Ba2MgSO6 (Fm-3m)

This crystal was modelled from Sr2MgSO6 (Fm-3m; itself a randomly generated crystal) by replacing Sr by Ba.

PBEsol: plane-wave DFT (VASP), gave the structure
G0W0@PBE: many-body GW (VASP), at the PBEsol geometry
SevenNet-0: machine-learned potential, relaxed for itself

Computing times, on virtual CPUs of a shared Intel Xeon server
Method | k-points | One run
PBEsol (VASP) | 6×6×6 | not given
mBJ (VASP) | 6×6×6 | not given
HSE06@PBE (GPAW) | 3×3×3 | 1.9 min on 2 CPUs
G0W0@PBE (VASP) | 3×3×3 | not given
SevenNet-0 | n/a | under 1 s on 1 CPU
One run is the wall time to compute the 10-atom cell from scratch, at fixed geometry with those k-points, plus any analysis of its bands, orbitals and charges, which differs between methods.

The G0W0@PBE gap is rough, as its k-mesh is coarse. The formation energy's elemental references include the S8 molecule.

Band gap (eV): PBEsol gives 1.51, G0W0@PBE gives 3.46
Formation energy (eV/atom): PBEsol gives −2.220, SevenNet-0 gives −1.996
Volume per atom (Å³): PBEsol gives 11.73, SevenNet-0 gives 12.59
Mean static permittivity: PBEsol gives 20.8
Bulk modulus (GPa): PBEsol gives 138
Harmonic-mean electron mass (m_e): PBEsol gives 0.351

In PBEsol the gap is direct; the valence edge is mainly O p; the conduction edge is mainly S s, O p and Mg s. mBJ in the program VASP disagrees on the harmonic-mean electron mass, giving 0.465 m_e.

At 0 K, PBEsol finds no imaginary vibration at the zone centre, though SevenNet-0 finds it unstable, with imaginary vibration at the zone centre (down to 334i cm⁻¹).

The crystal is cubic (Fm-3m). Its primitive cell in POSCAR format:
Ba2MgSO6
1.0
0 3.885 3.885
3.885 0 3.885
3.885 3.885 0
O Mg S Ba
6 1 1 2
Direct
0.2208 0.7792 0.2208
0.7792 0.2208 0.2208
0.7792 0.7792 0.2208
0.2208 0.7792 0.7792
0.7792 0.2208 0.7792
0.2208 0.2208 0.7792
0.5 0.5 0.5
0 0 0
0.25 0.25 0.25
0.75 0.75 0.75